Relaxed structures: Fm-3m CdF2(110) on P21/c LaTaO4(100)

2 cells of CdF2(110) on 1 of LaTaO4(100), with [001] along [010]; the film is strained by +3.4% and +2.5% in the plane and −3.0% along its normal. The learned potential PET-MAD placed the film on the substrate, for up to three pairs of terminations. DFT then relaxed up to 6 Å on each side of the interface, with the rest of the substrate held and the rest of the film rigid, and the same atoms of each slab alone.

The interface (20 Cd, 40 F, 12 La, 48 O and 12 Ta atoms), relaxed in r2SCAN+rVV10:
132
Lattice="5.5612 0 0 0 7.7989 0 0 0 53.76" pbc="T T F"
O 0.044 1.826 7.37
O 2.738 5.723 7.37
O 2.841 1.549 7.686
O 5.502 5.449 7.685
La 4.105 3.585 7.982
La 4.237 7.484 7.989
Ta 1.314 1.712 8.797
Ta 1.468 5.61 8.798
O 1.811 3.674 8.891
O 0.972 7.573 8.888
O 5.115 2.254 9.818
O 3.227 6.155 9.82
O 2.341 1.475 10.529
O 0.441 5.376 10.53
O 4.637 0.027 11.42
Ta 4.073 1.917 11.438
O 3.706 3.927 11.421
Ta 4.27 5.817 11.44
La 1.271 0.104 12.749
O 5.506 2.197 12.7
La 1.509 4.004 12.749
O 2.836 6.096 12.7
O 2.873 1.884 13.041
O 5.469 5.783 13.041
O 0.092 0.253 14.792
O 2.689 4.153 14.792
La 4.052 2.033 15.085
O 0.056 3.839 15.134
La 4.29 5.932 15.085
O 2.725 7.739 15.134
Ta 1.301 0.177 16.397
O 1.86 2.111 16.403
Ta 1.479 4.077 16.397
O 0.921 6.011 16.403
O 5.09 0.714 17.247
O 3.252 4.613 17.247
O 0.471 3.814 18.054
O 2.31 7.713 18.054
Ta 4.082 0.451 18.903
O 3.702 2.416 18.898
Ta 4.26 4.35 18.903
O 4.64 6.316 18.898
O 5.506 0.688 20.166
La 1.509 2.494 20.215
O 2.836 4.587 20.166
La 1.271 6.394 20.215
O 2.873 0.375 20.508
O 5.469 4.274 20.508
O 2.689 2.643 22.259
O 0.092 6.543 22.259
La 4.052 0.524 22.552
O 0.056 2.33 22.601
La 4.29 4.423 22.552
O 2.725 6.23 22.601
O 1.86 0.604 23.871
Ta 1.481 2.566 23.861
O 0.92 4.503 23.871
Ta 1.299 6.465 23.861
O 3.257 3.12 24.693
O 5.085 7.02 24.692
O 0.482 2.31 25.534
O 2.298 6.209 25.533
O 3.705 0.93 26.338
O 4.636 4.829 26.338
Ta 4.263 2.874 26.356
Ta 4.078 6.773 26.356
O 2.786 3.093 27.562
O 5.557 6.993 27.56
La 1.509 1.029 27.667
La 1.27 4.929 27.667
O 5.443 2.822 27.978
O 2.899 6.722 27.978
F 2.861 1.139 29.732
F 5.478 5.038 29.731
F 0.143 0.838 29.795
Cd 4.164 3.017 29.77
F 2.63 4.739 29.799
Cd 4.17 6.915 29.773
Cd 1.408 1.013 31.634
F 0.035 2.977 31.562
Cd 1.36 4.913 31.636
F 2.735 6.878 31.564
F 2.787 2.922 31.677
F 5.539 6.824 31.682
F 5.549 1.025 33.446
F 2.798 0.969 33.467
Cd 4.177 2.945 33.457
F 2.78 4.926 33.45
F 5.528 4.869 33.47
Cd 4.149 6.845 33.458
Cd 1.382 0.995 35.291
F 0.004 2.946 35.291
F 2.76 2.946 35.291
Cd 1.382 4.894 35.291
F 0.004 6.846 35.291
F 2.76 6.845 35.291
F 2.784 0.996 37.135
F 5.54 0.996 37.135
Cd 4.163 2.944 37.135
F 2.784 4.896 37.135
F 5.54 4.895 37.135
Cd 4.163 6.844 37.135
Cd 1.382 0.995 38.979
F 0.004 2.946 38.98
F 2.76 2.946 38.979
Cd 1.382 4.894 38.979
F 0.004 6.846 38.98
F 2.76 6.845 38.979
F 2.784 0.996 40.824
F 5.54 0.996 40.823
Cd 4.163 2.944 40.823
F 2.784 4.896 40.824
F 5.54 4.895 40.823
Cd 4.163 6.844 40.823
Cd 1.382 0.994 42.627
Cd 1.382 4.894 42.627
F 0.003 2.945 42.664
F 2.76 2.943 42.663
F 0.003 6.844 42.664
F 2.76 6.843 42.663
F 2.823 0.993 44.45
F 5.505 0.995 44.449
F 2.823 4.892 44.45
F 5.505 4.895 44.449
Cd 4.164 2.944 44.595
Cd 4.164 6.843 44.595
Cd 1.383 0.997 46.16
Cd 1.383 4.896 46.16
F 0.099 2.949 46.358
F 2.662 2.941 46.356
F 0.099 6.848 46.358
F 2.662 6.84 46.356

The strained slab of Fm-3m CdF2(110) alone (20 Cd and 40 F atoms), relaxed in r2SCAN+rVV10:
60
Lattice="5.5612 0 0 0 7.7989 0 0 0 30.24" pbc="T T F"
F 2.877 1.011 6.836
F 5.432 1.007 6.838
F 2.877 4.912 6.835
F 5.433 4.907 6.837
Cd 4.155 2.96 7.02
Cd 4.156 6.859 7.021
Cd 1.375 1.01 8.599
Cd 1.375 4.909 8.598
F 0.032 2.958 8.725
F 2.717 2.961 8.726
F 0.034 6.857 8.726
F 2.717 6.861 8.725
F 2.778 1.009 10.511
F 5.533 1.01 10.511
F 2.778 4.909 10.51
F 5.534 4.91 10.51
Cd 4.156 2.959 10.551
Cd 4.155 6.859 10.551
Cd 1.375 1.009 12.354
F 2.753 2.96 12.354
F 5.558 2.961 12.355
Cd 1.375 4.909 12.354
F 2.753 6.86 12.354
F 5.558 6.86 12.355
F 2.777 1.011 14.199
F 5.533 1.011 14.198
Cd 4.155 2.959 14.198
F 2.777 4.911 14.199
F 5.533 4.91 14.198
Cd 4.155 6.859 14.198
Cd 1.375 1.009 16.042
F 2.753 2.96 16.042
F 5.558 2.961 16.043
Cd 1.375 4.909 16.042
F 2.753 6.86 16.042
F 5.558 6.86 16.043
F 2.777 1.011 17.887
F 5.533 1.011 17.886
Cd 4.155 2.959 17.886
F 2.777 4.911 17.887
F 5.533 4.91 17.886
Cd 4.155 6.859 17.886
Cd 1.375 1.009 19.69
F 2.752 2.958 19.727
F 5.557 2.96 19.727
Cd 1.375 4.908 19.69
F 2.752 6.858 19.727
F 5.557 6.859 19.727
F 2.816 1.007 21.513
F 5.498 1.01 21.512
F 2.816 4.907 21.513
F 5.498 4.91 21.512
Cd 4.156 2.958 21.658
Cd 4.156 6.858 21.658
Cd 1.376 1.011 23.223
Cd 1.376 4.911 23.223
F 0.092 2.964 23.421
F 2.654 2.955 23.419
F 0.092 6.863 23.421
F 2.654 6.855 23.419
